Relaxed crystal structures

Ho14Ni3Ga3 (P42/nmc), relaxed in r2SCAN:
{"group": "P4_2/nmc", "origin": 2, "cell": {"a": 9.377, "c": 22.505}, "sites": [["Ho", "4c", 0.75, 0.25, 0.1465], ["Ho", "4d", 0.25, 0.25, 0.2148], ["Ho", "8g", 0.25, 0.5421, 0.3071], ["Ho", "8g", 0.25, 0.5656, 0.9831], ["Ho", "8f", 0.5627, 0.4373, 0.25], ["Ho", "8g", 0.25, 0.4361, 0.4646], ["Ho", "16h", 0.4336, 0.4353, 0.1047], ["Ni", "8g", 0.25, 0.5394, 0.1888], ["Ni", "4d", 0.25, 0.25, 0.552], ["Ga", "4c", 0.75, 0.25, 0.9066], ["Ga", "8g", 0.25, 0.4097, 0.8542]]}

Ti3Ni2Ga (Fd-3m), relaxed in r2SCAN:
{"group": "Fd-3m", "origin": 2, "cell": {"a": 11.085}, "sites": [["Ti", "48f", 0.4305, 0.125, 0.125], ["Ni", "32e", 0.2135, 0.2135, 0.2135], ["Ga", "16c", 0, 0, 0]]}

Sc14Ni3Ga3 (P42/nmc), relaxed in r2SCAN:
{"group": "P4_2/nmc", "origin": 2, "cell": {"a": 8.768, "c": 21.176}, "sites": [["Sc", "4c", 0.75, 0.25, 0.1459], ["Sc", "4d", 0.25, 0.25, 0.2112], ["Sc", "8g", 0.25, 0.5321, 0.3079], ["Sc", "8g", 0.25, 0.564, 0.9841], ["Sc", "8f", 0.5628, 0.4372, 0.25], ["Sc", "8g", 0.25, 0.4388, 0.4663], ["Sc", "16h", 0.4362, 0.4362, 0.1055], ["Ni", "8g", 0.25, 0.5439, 0.1902], ["Ni", "4d", 0.25, 0.25, 0.5526], ["Ga", "4c", 0.75, 0.25, 0.9056], ["Ga", "8g", 0.25, 0.4156, 0.8554]]}

Sc7Ni2Ga (P42/nmc), relaxed in r2SCAN:
{"group": "P4_2/nmc", "origin": 2, "cell": {"a": 8.728, "c": 20.984}, "sites": [["Sc", "4c", 0.75, 0.25, 0.1449], ["Sc", "4d", 0.25, 0.25, 0.2157], ["Sc", "8g", 0.25, 0.5494, 0.3147], ["Sc", "8g", 0.25, 0.5692, 0.9905], ["Sc", "8f", 0.5595, 0.4405, 0.25], ["Sc", "8g", 0.25, 0.441, 0.4642], ["Sc", "16h", 0.4374, 0.437, 0.1041], ["Ni", "8g", 0.25, 0.5341, 0.1937], ["Ni", "4d", 0.25, 0.25, 0.5526], ["Ni", "4c", 0.75, 0.25, 0.9096], ["Ga", "8g", 0.25, 0.4118, 0.8557]]}

Sc6Ni7Ga16 (Fm-3m), relaxed in r2SCAN:
{"group": "Fm-3m", "cell": {"a": 12.018}, "sites": [["Sc", "24e", 0.2027, 0, 0], ["Ni", "4b", 0.5, 0.5, 0.5], ["Ni", "24d", 0, 0.25, 0.25], ["Ga", "32f", 0.1602, 0.1602, 0.1602], ["Ga", "32f", 0.3782, 0.3782, 0.3782]]}

Sc13Ni4Ga3 (P42/nmc), relaxed in r2SCAN:
{"group": "P4_2/nmc", "origin": 2, "cell": {"a": 8.616, "c": 21.08}, "sites": [["Sc", "4c", 0.75, 0.25, 0.1425], ["Ga", "4d", 0.25, 0.25, 0.2005], ["Sc", "8g", 0.25, 0.542, 0.3125], ["Sc", "8g", 0.25, 0.5687, 0.9931], ["Sc", "8f", 0.5606, 0.4394, 0.25], ["Sc", "8g", 0.25, 0.4403, 0.4644], ["Sc", "16h", 0.4384, 0.437, 0.1062], ["Ni", "8g", 0.25, 0.5306, 0.1946], ["Ni", "4d", 0.25, 0.25, 0.553], ["Ni", "4c", 0.75, 0.25, 0.9054], ["Ga", "8g", 0.25, 0.4155, 0.86]]}

Sc7Ni2Ga (Cmc21), relaxed in r2SCAN:
{"group": "Cmc2_1", "cell": {"a": 8.838, "b": 16.569, "c": 5.666}, "sites": [["Sc", "4a", 0, 0.3385, 0.03], ["Sc", "4a", 0, 0.1287, 0.2666], ["Sc", "8b", 0.1916, 0.9441, 0.2462], ["Sc", "4a", 0, 0.5365, 0.062], ["Sc", "8b", 0.8032, 0.7174, 0.0264], ["Ga", "4a", 0, 0.8111, 0.2974], ["Ni", "8b", 0.2149, 0.5909, 0.3135]]}

Sc7Ni2Ga (Pmmn), relaxed in r2SCAN:
{"group": "Pmmn", "origin": 2, "cell": {"a": 8.719, "b": 8.654, "c": 21.115}, "sites": [["Sc", "2b", 0.75, 0.25, 0.147], ["Sc", "2b", 0.25, 0.75, 0.6436], ["Sc", "2a", 0.25, 0.25, 0.2115], ["Sc", "2a", 0.25, 0.25, 0.7105], ["Sc", "4e", 0.25, 0.4941, 0.3182], ["Sc", "4f", 0.5323, 0.25, 0.8074], ["Sc", "4e", 0.25, 0.5626, 0.9843], ["Sc", "4f", 0.5568, 0.25, 0.4802], ["Sc", "8g", 0.5588, 0.4319, 0.2552], ["Sc", "4e", 0.25, 0.4423, 0.4671], ["Sc", "4f", 0.441, 0.25, 0.9672], ["Sc", "8g", 0.4358, 0.4382, 0.1073], ["Sc", "8g", 0.4399, 0.4385, 0.6048], ["Ni", "4e", 0.25, 0.5451, 0.1962], ["Ni", "4f", 0.557, 0.25, 0.6911], ["Ni", "2a", 0.25, 0.25, 0.5528], ["Ni", "2a", 0.25, 0.25, 0.0532], ["Ga", "2b", 0.75, 0.25, 0.905], ["Ga", "2b", 0.25, 0.75, 0.4054], ["Ga", "4e", 0.25, 0.4104, 0.8553], ["Ni", "4f", 0.4393, 0.25, 0.3537]]}
